Relaxed point defects in ZrGeSb (P4/nmm)

Each is one defect in a periodic cell, named by the atoms that it adds and removes. Nearby atoms may have rearranged, and its site needn't be the most stable one. Unless it was free, the lattice is the bulk crystal's, which may come from another functional.

One Zr vacancy (Ge16Sb16Zr15), relaxed in r2SCAN:
47
Lattice="-7.6446 -7.6446 0 0 7.6446 8.6997 -15.2891 15.2891 17.3994" pbc="T T T"
Zr -6.689 -2.852 2.2
Zr -2.882 0.956 2.2
Sb -4.774 -0.959 3.406
Sb -0.88 2.791 3.397
Sb -10.511 -2.867 5.263
Sb -6.689 0.956 5.354
Zr -12.426 -0.952 6.539
Zr -8.577 -0.932 6.571
Zr -8.577 2.843 6.571
Zr -4.801 2.843 6.571
Ge -12.419 0.956 8.723
Ge -10.516 2.869 8.718
Ge -8.603 4.783 8.718
Ge -4.775 4.783 8.718
Ge -6.689 6.685 8.723
Ge -2.872 6.686 8.718
Ge -8.612 0.956 8.758
Ge -6.689 2.879 8.758
Zr -14.334 4.763 10.899
Zr -10.511 4.778 10.87
Zr -10.496 8.6 10.899
Zr -6.689 8.6 10.885
Sb -8.604 6.685 12.105
Sb -12.498 6.765 12.097
Sb -8.604 10.515 12.105
Sb -4.774 10.515 12.105
Sb -18.156 4.778 13.963
Sb -14.334 4.756 14.038
Sb -10.489 8.6 14.038
Sb -14.334 8.6 14.142
Zr -16.241 6.693 15.239
Zr -16.241 10.508 15.239
Zr -12.426 10.508 15.239
Zr -20.09 6.712 15.271
Ge -16.249 8.6 17.422
Ge -18.151 10.514 17.418
Ge -14.334 10.515 17.422
Ge -16.247 12.417 17.418
Ge -12.42 12.417 17.418
Ge -10.506 14.331 17.418
Ge -20.055 8.6 17.458
Ge -14.334 14.322 17.458
Zr -18.156 12.422 19.569
Sb -16.169 14.41 20.797
Sb -12.498 18.08 20.797
Sb -21.978 12.445 22.738
Sb -18.178 16.245 22.738

One Ge vacancy (Ge15Sb16Zr16), relaxed in r2SCAN:
47
Lattice="-7.6446 -7.6446 0 0 7.6446 8.6997 -15.2891 15.2891 17.3994" pbc="T T T"
Zr -6.692 -2.859 2.181
Zr -2.865 0.956 2.179
Sb -4.778 -0.95 3.401
Sb -0.951 2.868 3.37
Sb -10.51 -2.871 5.329
Sb -6.66 0.956 5.367
Zr -8.607 -0.959 6.519
Zr -4.778 2.916 6.546
Ge -12.422 0.956 8.7
Ge -8.609 0.956 8.677
Ge -6.668 2.846 8.7
Ge -10.514 2.864 8.7
Ge -8.6 4.778 8.7
Ge -4.778 4.786 8.723
Ge -6.686 6.692 8.7
Ge -2.869 6.692 8.7
Zr -14.337 4.771 10.88
Zr -10.508 4.771 10.88
Zr -10.462 8.6 10.854
Zr -6.691 8.6 10.879
Sb -12.422 6.718 12.032
Sb -8.605 6.688 12.07
Sb -8.605 10.512 12.07
Sb -4.778 10.505 12.1
Sb -18.155 4.782 14.029
Sb -14.334 4.773 14.029
Sb -14.328 8.6 13.999
Sb -10.517 8.6 13.999
Zr -20.067 6.64 15.246
Zr -16.237 6.686 15.219
Zr -12.422 6.687 15.221
Zr -12.422 10.513 15.221
Zr -8.607 10.514 15.219
Ge -16.236 8.6 17.376
Ge -18.176 10.491 17.399
Ge -14.331 10.509 17.399
Ge -16.245 12.422 17.399
Ge -12.422 12.414 17.423
Ge -14.313 14.354 17.399
Ge -10.532 14.354 17.399
Zr -18.153 12.43 19.58
Zr -14.383 16.245 19.553
Sb -12.422 18.127 20.732
Sb -16.24 14.333 20.77
Sb -21.979 12.427 22.729
Sb -18.185 16.245 22.766
Zr -16.237 18.159 23.919

One Sb vacancy (Ge16Sb15Zr16), relaxed in r2SCAN:
47
Lattice="-7.6446 -7.6446 0 0 7.6446 8.6997 -15.2891 15.2891 17.3994" pbc="T T T"
Sb -4.785 -0.949 3.361
Sb -0.934 2.846 3.434
Sb -10.511 -2.867 5.312
Sb -6.689 0.956 5.301
Zr -12.388 -0.99 6.54
Zr -8.607 -0.963 6.527
Zr -4.771 2.874 6.527
Ge -12.429 0.956 8.673
Ge -8.596 0.956 8.697
Ge -10.517 2.872 8.7
Ge -6.689 2.862 8.697
Ge -8.605 4.784 8.7
Ge -4.773 4.784 8.7
Ge -6.689 6.695 8.673
Ge -2.873 6.684 8.7
Zr -6.689 8.6 10.849
Zr -10.511 4.778 10.888
Zr -6.689 4.79 10.865
Zr -2.879 8.6 10.865
Sb -12.444 6.71 12.134
Sb -8.593 6.696 12.061
Sb -8.593 10.504 12.061
Sb -4.785 10.504 12.061
Sb -18.156 4.778 14.012
Sb -14.334 4.791 14.015
Sb -10.524 8.6 14.015
Zr -20.06 6.682 15.227
Zr -16.279 6.655 15.239
Zr -12.388 10.545 15.239
Zr -8.607 10.518 15.227
Ge -20.071 8.6 17.397
Ge -16.239 8.6 17.373
Ge -18.15 10.517 17.4
Ge -14.334 10.505 17.373
Ge -16.25 12.416 17.4
Ge -12.417 12.416 17.4
Ge -14.334 14.338 17.397
Ge -10.505 14.328 17.4
Zr -18.156 12.422 19.588
Zr -14.334 12.41 19.565
Zr -14.334 16.245 19.568
Zr -10.499 16.245 19.565
Sb -16.224 14.355 20.834
Sb -12.444 18.135 20.834
Sb -21.978 12.409 22.714
Sb -18.143 16.245 22.714
Zr -16.279 18.19 23.939
